Relaxed surfaces of CsNdMnS3 (Cmcm)

Miller indices refer to the conventional cell with roughly a = 4.2 Å, b = 15.6 Å, c = 11.1 Å. A slab's termination, or an adsorbate's site, needn't be the most stable one. Unless it was free, the lattice is the bulk crystal's, which may come from another functional.

A (010) slab (8 Cs, 8 Mn, 8 Nd and 24 S atoms), relaxed in r2SCAN+rVV10:
48
Lattice="8.2809 0 0 0 10.991 0 0 0 31.9394" pbc="T T F"
Cs 0.001 2.748 8.513
Cs 4.141 2.748 8.513
S 2.071 0.796 10.366
S 6.212 0.796 10.366
S 2.071 4.7 10.366
S 6.212 4.7 10.366
S 0.002 8.243 11.41
S 4.142 8.243 11.41
Mn 2.071 2.748 11.699
Mn 6.212 2.748 11.699
Nd 0.001 5.532 12.156
Nd 4.141 5.532 12.156
Nd 0.001 10.954 12.156
Nd 4.141 10.954 12.156
Mn 2.072 8.243 12.711
Mn 6.212 8.243 12.711
S 0.001 2.748 12.967
S 4.141 2.748 12.967
S 2.071 6.212 13.946
S 6.212 6.212 13.946
S 2.071 10.275 13.946
S 6.212 10.275 13.946
Cs 2.072 2.748 15.829
Cs 6.213 2.748 15.829
Cs 0.001 8.243 16.11
Cs 4.142 8.243 16.11
S 0.002 0.716 17.993
S 4.143 0.716 17.993
S 0.002 4.779 17.993
S 4.143 4.779 17.993
S 2.072 8.243 18.973
S 6.213 8.243 18.973
Mn 0.002 2.748 19.229
Mn 4.142 2.748 19.229
Nd 2.072 0.037 19.784
Nd 6.213 0.037 19.784
Nd 2.072 5.459 19.784
Nd 6.213 5.459 19.784
Mn 0.002 8.243 20.241
Mn 4.143 8.243 20.241
S 2.072 2.748 20.53
S 6.212 2.748 20.53
S 0.002 6.291 21.573
S 4.143 6.291 21.573
S 0.002 10.195 21.573
S 4.143 10.195 21.573
Cs 2.072 8.243 23.426
Cs 6.213 8.243 23.426

A (010) slab (8 Cs, 8 Mn, 8 Nd and 24 S atoms), relaxed in r2SCAN+rVV10:
48
Lattice="8.2809 0 0 0 10.991 0 0 0 31.1809" pbc="T T F"
Cs 0 8.243 8.602
Cs 4.14 8.243 8.602
S 0 0.54 9.988
S 4.14 0.54 9.988
S 0 4.955 9.988
S 4.14 4.955 9.988
Mn -0.001 2.748 10.869
Mn 4.14 2.748 10.869
S 2.07 8.243 11.179
S 6.21 8.243 11.179
Nd 2.07 0.02 11.848
Nd 6.21 0.02 11.848
Nd 2.07 5.475 11.848
Nd 6.21 5.475 11.848
S 2.07 2.748 12.355
S 6.211 2.748 12.355
Mn 0 8.243 12.548
Mn 4.14 8.243 12.548
S 0 6.197 13.687
S 4.14 6.197 13.687
S 0 10.29 13.687
S 4.14 10.29 13.687
Cs 0.001 2.748 15.293
Cs 4.142 2.748 15.293
Cs 2.071 8.243 15.888
Cs 6.211 8.243 15.888
S 2.072 0.701 17.493
S 6.213 0.701 17.493
S 2.072 4.794 17.493
S 6.213 4.794 17.493
Mn 2.072 2.748 18.633
Mn 6.213 2.748 18.633
S 0.002 8.243 18.826
S 4.142 8.243 18.826
Nd 0.002 5.516 19.333
Nd 4.143 5.516 19.333
Nd 0.002 10.971 19.333
Nd 4.143 10.971 19.333
S 0.002 2.748 20.002
S 4.143 2.748 20.002
Mn 2.073 8.243 20.312
Mn 6.213 8.243 20.312
S 2.072 6.036 21.193
S 6.213 6.036 21.193
S 2.072 10.451 21.193
S 6.213 10.451 21.193
Cs 2.072 2.748 22.579
Cs 6.213 2.748 22.579

A (130) slab (8 Cs, 8 Mn, 8 Nd and 24 S atoms), relaxed in r2SCAN+rVV10:
48
Lattice="9.8068 0 0 0 10.991 0 0 0 28.4307" pbc="T T F"
Mn 3.483 8.243 8.518
Cs 9.327 8.243 8.707
S 2.556 6.193 8.828
S 2.556 10.294 8.828
S 5.814 8.243 9.06
Nd 5.081 0.018 9.66
Cs 1.083 2.748 9.723
Nd 5.081 5.477 9.66
S 7.853 0.642 9.836
S 7.853 4.853 9.836
S 4.684 2.748 9.938
Mn 7.03 2.748 10.539
Mn 6.09 8.243 11.466
Cs 2.112 8.243 11.996
S 8.429 8.243 12.17
S 5.132 6.219 12.266
S 5.132 10.267 12.266
Nd 7.909 0.02 12.596
Nd 7.909 5.475 12.596
S 7.346 2.748 13.042
S 0.793 0.703 13.065
S 0.793 4.793 13.065
Cs 3.763 2.748 13.26
Mn 9.685 2.748 13.795
Mn 8.668 8.243 14.636
Cs 4.783 8.243 15.17
S 7.753 6.198 15.366
S 1.2 8.243 15.389
S 7.753 10.288 15.366
Nd 0.637 5.516 15.835
Nd 0.637 10.971 15.835
S 3.414 0.724 16.165
S 3.414 4.772 16.165
S 0.118 2.748 16.261
Cs 6.435 2.748 16.434
Mn 2.457 2.748 16.965
Mn 1.516 8.243 17.892
S 3.862 8.243 18.492
S 0.694 6.138 18.595
S 0.694 10.348 18.595
Cs 7.464 8.243 18.708
Nd 3.465 5.514 18.771
Nd 3.465 10.973 18.771
S 2.733 2.748 19.371
S 5.99 0.697 19.603
S 5.99 4.798 19.603
Cs 9.026 2.748 19.723
Mn 5.063 2.748 19.912

A (041) slab (12 Cs, 12 Mn, 12 Nd and 36 S atoms), relaxed in r2SCAN+rVV10 with the first 36 atoms held:
72
Lattice="8.2809 0 0 -2.0709 23.2554 0 0 0 30.1611" pbc="T T F"
S 0.001 6.643 12.534
S 4.141 6.643 12.534
S 2.071 10.27 12.65
S 6.211 10.27 12.65
Nd 2.071 13.106 12.853
Nd 6.211 13.106 12.853
S 2.071 15.943 13.056
S 6.211 15.943 13.056
S 0.001 19.57 13.172
S 4.141 19.57 13.172
Cs 2.071 4.014 13.929
Cs 6.211 4.014 13.929
Mn 0.001 15.506 14.323
Mn 4.141 15.506 14.323
S 2.071 0.151 14.497
S 6.212 0.151 14.497
Nd 2.071 18.301 14.647
Nd 6.211 18.301 14.647
S 0.001 13.195 14.797
S 4.141 13.195 14.797
Mn 0.001 21.096 14.971
Mn 4.141 21.096 14.971
Cs 0.001 9.332 15.364
Cs 4.142 9.332 15.364
S 0.001 17.032 16.122
S 4.141 17.032 16.122
S 2.071 20.659 16.237
S 6.211 20.659 16.237
Nd 0.001 0.24 16.44
Nd 4.142 0.24 16.44
S 0.001 3.077 16.644
S 4.142 3.077 16.644
S 2.071 6.704 16.759
S 6.212 6.704 16.759
Cs 2.071 14.403 17.517
Cs 6.211 14.403 17.517
Cs 2.071 11.584 8.488
Cs 6.211 11.584 8.488
S 0.001 9.072 9.613
S 4.141 9.072 9.613
S 0.001 12.88 10.839
S 4.141 12.88 10.839
Nd 2.071 7.885 11.285
Nd 6.211 7.885 11.285
Mn 0.001 10.621 11.418
Mn 4.141 10.621 11.418
Cs 2.071 21.974 12.07
Cs 6.211 21.974 12.07
Mn 2.071 2.702 17.835
Mn 6.212 2.702 17.835
S 2.071 10.621 18.033
S 6.211 10.621 18.033
Nd 0 5.56 18.303
Nd 4.141 5.56 18.303
S 2.071 0.396 18.366
S 6.211 0.396 18.366
Mn 2.069 8.328 18.556
Mn 6.209 8.328 18.556
S 2.07 4.117 19.692
S 6.211 4.117 19.692
S -0.001 7.882 19.779
S 4.139 7.882 19.779
Nd 0 10.733 20.066
Nd 4.14 10.733 20.066
S 0.001 13.704 20.273
S 4.141 13.704 20.273
Cs 0 1.662 20.845
Cs 4.14 1.662 20.845
Mn 2.071 13.159 21.241
Mn 6.211 13.159 21.241
S 2.07 10.959 21.902
S 6.211 10.959 21.902
